Relaxed surfaces of CdGa4Sb4Se (R3m)

Miller indices refer to the conventional cell with roughly a = 4.4 Å, c = 54.1 Å. A slab's termination, or an adsorbate's site, needn't be the most stable one. Unless it was free, the lattice is the bulk crystal's, which may come from another functional.

A (11-20) slab (5 Cd, 20 Ga, 20 Sb and 5 Se atoms), relaxed in r2SCAN+rVV10:
50
Lattice="7.4679 0 0 2.4893 17.671 0 0 0 23.0032" pbc="T T F"
Sb 2.377 4.264 6.895
Sb 7.377 7.79 6.914
Sb 4.899 11.316 6.918
Sb 2.404 14.796 6.899
Se 5.005 1.087 7.074
Ga 4.683 3.344 7.685
Ga 2.203 6.783 7.678
Ga 7.189 10.303 7.685
Ga 4.703 13.834 7.684
Cd 9.742 17.423 7.689
Cd 3.839 0.097 9.274
Ga 1.382 3.543 9.26
Ga 6.352 7.068 9.272
Ga 3.867 10.594 9.271
Ga 8.862 14.105 9.259
Sb 6.357 14.992 9.345
Se 1.351 1.096 9.362
Sb 6.349 4.412 9.366
Sb 3.848 7.931 9.353
Sb 8.829 11.449 9.358
Cd 0.104 0.064 11.502
Se 5.063 1.083 11.502
Ga 5.066 3.526 11.502
Sb 2.561 4.373 11.502
Ga 2.577 7.034 11.502
Sb 7.543 7.907 11.502
Ga 7.558 10.562 11.502
Sb 5.06 11.442 11.502
Ga 5.077 14.111 11.502
Sb 2.563 14.954 11.502
Se 1.351 1.096 13.641
Sb 6.349 4.412 13.637
Sb 3.848 7.931 13.65
Sb 8.829 11.449 13.645
Cd 3.839 0.097 13.73
Ga 1.382 3.543 13.744
Ga 6.352 7.068 13.731
Ga 3.867 10.594 13.732
Ga 8.862 14.105 13.745
Sb 6.357 14.992 13.658
Ga 4.683 3.344 15.319
Ga 2.203 6.783 15.325
Ga 7.189 10.303 15.318
Ga 4.703 13.834 15.319
Cd 9.742 17.423 15.315
Se 5.005 1.087 15.929
Sb 2.377 4.264 16.109
Sb 7.377 7.79 16.089
Sb 4.899 11.316 16.085
Sb 2.404 14.796 16.104

A (0 1 -1 20) slab (5 Cd, 20 Ga, 20 Sb and 5 Se atoms), relaxed in r2SCAN+rVV10 with the first 10 atoms held:
50
Lattice="4.3116 0 0 0 30.5274 0 0 0 23.2328" pbc="T T F"
Ga 2.156 3.1 11.527
Sb 0 4.624 11.523
Ga 2.156 9.203 11.523
Sb 0 10.725 11.516
Ga 2.156 15.304 11.516
Sb 0 16.828 11.513
Ga 2.156 27.536 11.546
Sb 0 29.048 11.526
Cd 2.156 21.474 11.607
Se 0 23.08 11.72
Sb 0 4.854 6.915
Sb 0 10.911 6.919
Sb 0 17.022 6.928
Sb 0 23.101 6.874
Se 0 29.283 7.264
Ga 2.156 3.573 7.642
Ga 2.156 9.633 7.667
Ga 2.156 15.729 7.678
Ga 2.156 21.84 7.706
Cd 2.156 27.993 7.932
Ga 0 0.063 9.349
Sb 2.156 1.575 9.341
Ga 0 6.109 9.292
Ga 0 12.195 9.279
Ga 0 18.289 9.288
Cd 0 24.359 9.333
Sb 2.156 7.641 9.373
Sb 2.156 13.732 9.365
Sb 2.156 19.838 9.378
Se 2.156 26.033 9.604
Sb 2.156 1.525 13.663
Sb 2.156 7.643 13.677
Ga 0 12.266 13.719
Sb 2.156 13.802 13.693
Sb 2.156 25.968 13.672
Ga 0 6.109 13.758
Se 2.156 19.972 13.833
Ga 0 24.431 13.78
Ga 0 30.522 13.773
Cd 0 18.279 13.893
Ga 2.156 9.67 15.346
Ga 2.156 21.834 15.283
Ga 2.156 3.528 15.358
Ga 2.156 27.967 15.364
Cd 2.156 15.863 15.546
Sb 0 4.805 16.104
Sb 0 10.953 16.072
Sb 0 23.095 16.077
Sb 0 29.251 16.126
Se 0 17.169 16.255

A (11-23) slab (5 Cd, 20 Ga, 20 Sb and 5 Se atoms), relaxed in r2SCAN+rVV10 with the first 18 atoms held:
50
Lattice="7.4679 0 0 -1.2446 17.802 0 0 0 24.7586" pbc="T T F"
Ga 4.979 2.913 10.617
Sb 2.489 3.766 10.721
Ga 2.489 6.398 11.042
Sb 0 7.27 11.149
Ga 0 9.902 11.47
Sb 4.979 10.771 11.576
Ga 4.979 13.402 11.897
Sb 2.489 14.274 12.003
Cd 2.489 17.021 12.338
Se 1.245 0.233 12.462
Ga 1.245 2.652 12.757
Sb 6.223 3.505 12.861
Ga 6.223 6.137 13.182
Sb 3.734 7.009 13.289
Ga 3.734 9.641 13.61
Sb 1.245 10.509 13.716
Ga 1.245 13.141 14.037
Sb 6.223 14.013 14.143
Sb 4.673 11.223 7.006
Sb 2.275 14.68 7.388
Se 1.151 0.733 8.044
Ga -0.507 10.977 7.985
Ga 4.568 13.678 8.1
Sb 5.971 3.875 8.314
Cd 2.158 17.201 8.51
Sb 3.526 7.337 8.728
Ga 0.83 2.91 8.933
Ga 5.841 6.295 9.335
Ga 3.918 9.879 9.298
Sb 1.46 11.051 9.575
Ga 1.327 13.745 9.692
Sb 6.261 14.562 9.869
Cd 6.247 17.343 10.16
Se 4.983 0.471 10.33
Se 4.997 0.001 14.552
Cd 6.224 16.771 14.552
Ga 5.012 2.429 14.995
Sb 2.53 3.35 14.958
Ga -0.483 9.228 15.247
Ga 2.631 5.988 15.494
Sb 0.027 6.661 15.472
Ga 4.533 12.647 15.619
Cd 2.16 16.285 16.029
Sb 4.677 10.053 16.104
Ga 0.87 2.055 16.491
Sb 2.245 13.577 16.461
Se -0.061 17.522 16.817
Ga 5.68 5.397 16.996
Sb 6.023 2.811 17.418
Sb 3.61 6.621 17.788

A (10-11) slab (6 Cd, 24 Ga, 24 Sb and 6 Se atoms), relaxed in r2SCAN+rVV10 with the first 20 atoms held:
60
Lattice="8.6232 0 0 -2.1558 17.7147 0 0 0 24.9946" pbc="T T F"
Ga 0 14.167 10.915
Ga 4.312 14.167 10.915
Sb 0 11.523 11.101
Sb 4.312 11.523 11.101
Ga 0 3.627 11.657
Ga 4.312 3.627 11.657
Se 0 1.196 11.828
Se 4.312 1.196 11.828
Ga 2.156 10.738 12.404
Ga 6.467 10.738 12.404
Sb 2.156 8.093 12.59
Sb 6.467 8.093 12.59
Cd 2.156 0.264 13.142
Cd 6.467 0.264 13.142
Sb 0 15.219 13.336
Sb 4.312 15.219 13.336
Ga 0 7.304 13.894
Ga 4.312 7.304 13.894
Sb 0 4.659 14.08
Sb 4.312 4.659 14.08
Sb 2.114 11.004 7.192
Sb 6.473 10.953 7.16
Ga 5.515 13.22 7.835
Se 6.466 0.868 7.932
Ga 3.024 13.284 7.896
Se 2.145 0.844 7.963
Ga 1.243 2.889 8.621
Ga 7.386 2.903 8.612
Sb 4.301 7.646 8.649
Sb -0.007 7.743 8.615
Ga 4.295 10.289 8.59
Ga -0.02 10.408 8.644
Cd 4.325 0.14 9.34
Cd 6.439 17.641 9.29
Sb 6.481 14.921 9.617
Sb 2.143 15.048 9.648
Ga 2.122 7.227 10.035
Ga 6.485 7.227 10.031
Sb 2.172 4.522 10.421
Sb 6.45 4.524 10.42
Ga 2.194 14.709 14.799
Ga 6.429 14.708 14.801
Sb 2.084 11.948 14.85
Sb 6.532 11.946 14.852
Se 6.477 1.583 15.513
Ga 2.195 3.95 15.46
Ga 6.432 4.032 15.454
Se 2.157 1.437 15.614
Ga 4.307 10.968 15.678
Ga -0.003 10.736 15.819
Cd 8.566 0.149 16.363
Cd 4.379 0.157 16.356
Sb 4.306 8.472 16.37
Sb -0.004 8.169 16.489
Ga 2.284 7.07 17.197
Ga 6.33 7.082 17.211
Sb 2.846 15.385 17.293
Sb 5.773 15.38 17.295
Sb 2.845 4.686 17.995
Sb 5.773 4.697 18.002
